Relaxed structures from a DFT study of one Mn atom on free-standing monolayer 1H-NbS2 with two S vacancies, one in each face and as close as they can be

They can include metastable forms and reference structures, such as a clean host or a free molecule. Learned potentials proposed many of the starting structures, and made any amorphous part.

A slab (MnNb16S30, net moment 2 μB), relaxed in rev-vdW-DF2:
47
Lattice="13.3287 0 0 -6.6643 11.543 0 0 0 17" pbc="T T F"
S -1.641 2.937 6.647
S 3.3 11.495 6.647
S 3.275 0.013 6.812
S 6.663 0.003 6.777
S 1.677 2.779 6.781
S 4.997 2.873 6.823
S 8.334 2.884 6.766
S 3.372 5.748 6.791
S 0.018 5.777 6.787
S 6.674 5.779 6.823
S 9.993 5.77 6.777
S 1.671 8.639 6.787
S -1.673 8.661 6.799
S 5.096 8.701 6.78
S 8.291 8.699 6.811
Nb 11.653 0.967 8.015
Nb 8.354 0.959 8.308
Nb 0.045 3.817 8.305
Nb 10.011 3.828 8.309
Nb 3.381 9.595 8.305
Nb 1.63 0.91 8.352
Nb 5.033 0.94 8.365
Nb 6.695 3.829 8.37
Nb 3.324 3.855 8.366
Nb -1.674 6.726 8.353
Nb 1.702 6.713 8.351
Nb 4.988 6.737 8.366
Nb 8.367 6.714 8.365
Nb -3.335 9.62 8.378
Nb 0.003 9.629 8.353
Nb 6.692 9.676 8.351
S -1.585 2.749 9.823
S 3.49 11.541 9.823
S 3.263 0.008 9.921
S 6.717 0.01 9.918
S 1.624 2.791 9.919
S 4.992 2.872 9.915
S 8.383 2.855 9.898
S 0.018 5.736 9.892
S 10.014 5.721 9.918
S 3.361 5.755 9.937
S 6.673 5.784 9.915
S -1.648 8.646 9.927
S 1.706 8.659 9.892
S 5.06 8.742 9.918
S 8.289 8.713 9.92
Mn 12.553 0.446 10.353

A slab (MnNb16S30, net moment 2 μB), relaxed in rev-vdW-DF2:
47
Lattice="13.3287 0 0 -6.6643 11.543 0 0 0 17" pbc="T T F"
S 1.652 2.833 6.732
S 11.669 2.838 6.728
S 4.991 2.88 6.734
S 8.324 2.879 6.73
S -0.002 5.739 6.748
S 3.345 5.761 6.718
S 6.658 5.801 6.74
S 9.979 5.762 6.715
S -1.671 8.636 6.737
S 1.668 8.635 6.741
S -3.361 11.53 6.686
S -0.003 11.537 6.705
S 3.353 11.526 6.68
S 5.071 8.712 6.751
S 8.254 8.714 6.754
Nb 1.651 0.903 8.194
Nb 11.667 0.909 8.183
Nb 5.009 0.939 8.269
Nb 8.328 0.943 8.268
Nb 0.001 3.822 8.31
Nb 3.346 3.868 8.287
Nb 6.664 3.868 8.292
Nb 9.971 3.865 8.281
Nb -1.688 6.7 8.298
Nb 1.685 6.697 8.301
Nb 4.972 6.715 8.302
Nb 8.348 6.706 8.3
Nb -3.348 9.612 8.289
Nb 0.001 9.631 8.291
Nb 3.357 9.614 8.289
Nb 6.664 9.702 8.316
S 3.25 -0.001 9.818
S 4.992 2.861 9.835
S 8.327 2.861 9.835
S -1.672 8.646 9.849
S 1.669 8.646 9.848
S 3.412 11.539 9.818
S 6.665 0.005 9.856
S 1.664 2.803 9.893
S 11.653 2.811 9.885
S -0.003 5.743 9.864
S 9.983 5.75 9.877
S 3.343 5.753 9.882
S 6.66 5.797 9.86
S 5.048 8.721 9.857
S 8.278 8.718 9.851
Mn -0.014 1.232 10.32

A slab (MnNb16S30, net moment 2 μB), relaxed in rev-vdW-DF2:
47
Lattice="13.3287 0 0 -6.6643 11.543 0 0 0 17" pbc="T T F"
Mn 5.583 10.945 6.68
S 3.244 0.021 7.15
S 6.667 0.029 7.124
S 10.048 0.051 7.116
S 1.626 2.817 7.145
S 4.965 2.882 7.142
S 3.344 5.777 7.119
S 9.983 5.775 7.144
S 1.68 8.68 7.138
S 5.059 8.707 7.11
S 11.696 2.824 7.183
S 8.341 2.906 7.168
S 0.002 5.78 7.153
S 6.673 5.796 7.166
S -1.669 8.674 7.153
S 8.279 8.735 7.184
Nb 1.584 0.927 8.685
Nb 5.022 0.966 8.702
Nb 8.294 0.979 8.721
Nb 0.006 3.836 8.712
Nb 6.637 3.845 8.71
Nb 3.326 3.886 8.699
Nb 10.002 3.866 8.734
Nb -1.686 6.731 8.71
Nb 1.697 6.74 8.7
Nb 4.978 6.715 8.715
Nb 8.346 6.741 8.732
Nb -3.344 9.643 8.712
Nb 3.345 9.638 8.692
Nb 0.009 9.661 8.704
Nb 11.703 0.989 8.817
Nb 6.698 9.669 8.808
S 3.235 0.044 10.247
S 1.645 2.801 10.25
S 6.655 0.026 10.287
S 10.033 0.025 10.274
S -1.651 2.881 10.32
S 4.96 2.882 10.261
S 8.324 2.9 10.271
S -3.338 5.783 10.297
S 0.011 5.786 10.26
S 3.338 5.771 10.284
S 6.656 5.787 10.268
S -5.011 8.695 10.315
S -1.66 8.678 10.263
S 1.683 8.68 10.253
S 5.028 8.701 10.269

A slab (MnNb16S30, net moment 2 μB), relaxed in rev-vdW-DF2:
47
Lattice="13.3287 0 0 -6.6643 11.543 0 0 0 17" pbc="T T F"
S 3.278 0.018 6.72
S 6.659 0.019 6.699
S 10.078 0.041 6.74
S 11.668 2.795 6.739
S 1.639 2.874 6.677
S 4.984 2.888 6.718
S 8.345 2.877 6.732
S -0.022 5.78 6.729
S 3.323 5.777 6.692
S 6.656 5.783 6.719
S 9.978 5.766 6.7
S -1.694 8.674 6.733
S 1.648 8.673 6.729
S 4.995 8.686 6.677
S 8.287 8.696 6.72
Nb 1.604 0.976 8.178
Nb 6.621 9.666 8.179
Nb 11.733 0.921 8.304
Nb 5.027 0.969 8.271
Nb 8.297 0.954 8.286
Nb -0.019 3.83 8.277
Nb 6.669 3.843 8.281
Nb 3.32 3.872 8.259
Nb 9.988 3.88 8.286
Nb -1.706 6.729 8.287
Nb 1.674 6.73 8.281
Nb 4.971 6.732 8.259
Nb 8.339 6.707 8.271
Nb -3.35 9.629 8.294
Nb 3.338 9.644 8.278
Nb -0.015 9.656 8.287
S 10.07 0.02 9.841
S 1.618 2.817 9.806
S 11.683 2.812 9.841
S 4.969 2.894 9.825
S 8.343 2.879 9.841
S -0.015 5.774 9.836
S 3.33 5.772 9.85
S 6.643 5.793 9.824
S 1.657 8.669 9.837
S 5.034 8.733 9.806
S 3.262 0.044 9.873
S 6.652 0.023 9.87
S 9.97 5.771 9.869
S -1.693 8.673 9.851
S 8.257 8.697 9.874
Mn -5.598 10.928 10.323

A slab (MnNb16S30, net moment 2 μB), relaxed in rev-vdW-DF2:
47
Lattice="13.3287 0 0 -6.6643 11.543 0 0 0 17" pbc="T T F"
S 6.664 0.022 6.891
S -1.627 2.916 6.936
S 1.618 2.925 6.927
S 4.968 2.898 6.94
S 8.359 2.895 6.94
S -3.328 5.8 6.892
S 3.323 5.803 6.898
S 6.661 5.831 6.941
S -4.971 8.719 6.922
S 4.964 8.719 6.929
S -3.349 11.527 6.92
S 3.349 11.534 6.937
S -0.002 5.826 6.97
S -1.639 8.668 6.964
S 1.641 8.671 6.97
Nb 1.742 1.03 8.477
Nb 5.059 0.962 8.486
Nb 8.263 0.965 8.494
Nb 11.581 1.035 8.508
Nb -0.006 3.894 8.515
Nb 3.344 3.935 8.489
Nb 6.672 3.869 8.489
Nb 9.982 3.942 8.494
Nb -1.705 6.74 8.523
Nb 1.7 6.74 8.525
Nb 4.951 6.719 8.49
Nb 8.383 6.72 8.487
Nb -3.311 9.633 8.504
Nb 3.312 9.641 8.516
Nb 6.666 9.558 8.48
Nb -0.003 9.689 8.523
Mn 0.006 0.024 9.616
S 4.98 2.903 10.031
S 8.343 2.904 10.039
S 6.662 5.818 10.031
S 3.308 0.043 10.068
S 6.658 0.045 10.109
S 10.004 0.041 10.084
S -1.675 2.899 10.084
S 1.665 2.887 10.071
S -0.004 5.809 10.082
S 3.344 5.791 10.103
S 9.977 5.794 10.109
S -1.663 8.682 10.079
S 1.654 8.681 10.082
S 5.018 8.696 10.073
S 8.305 8.695 10.069
